Relaxed crystal structures

Na2CrF4 (P4/mmm), relaxed in r2SCAN+U:
{"group": "P4/mmm", "cell": {"a": 5.665, "c": 2.983}, "sites": [["Cr", "1a", 0, 0, 0], ["Na", "2e", 0, 0.5, 0.5], ["F", "4j", 0.2373, 0.2373, 0]]}

RbCrF5 (P4/m), relaxed in r2SCAN+U:
{"group": "P4/m", "cell": {"a": 5.483, "c": 3.839}, "sites": [["Cr", "1a", 0, 0, 0], ["F", "1b", 0, 0, 0.5], ["F", "4j", 0.2691, 0.1851, 0], ["Rb", "1d", 0.5, 0.5, 0.5]]}

NaCr2F6 (Cccm), relaxed in r2SCAN+U:
{"group": "Cccm", "cell": {"a": 10.389, "b": 7.635, "c": 6.563}, "sites": [["Cr", "4e", 0.25, 0.25, 0], ["Na", "4f", 0.25, 0.75, 0], ["Cr", "4a", 0, 0, 0.25], ["F", "8l", 0.1949, 0.4792, 0], ["F", "16m", 0.1277, 0.1836, 0.2164]]}

RbCr2F7 (P4/mmm), relaxed in r2SCAN+U:
{"group": "P4/mmm", "cell": {"a": 3.827, "c": 10.182}, "sites": [["Rb", "1d", 0.5, 0.5, 0.5], ["Cr", "2g", 0, 0, 0.1886], ["F", "1a", 0, 0, 0], ["F", "4i", 0, 0.5, 0.1917], ["F", "2g", 0, 0, 0.3714]]}
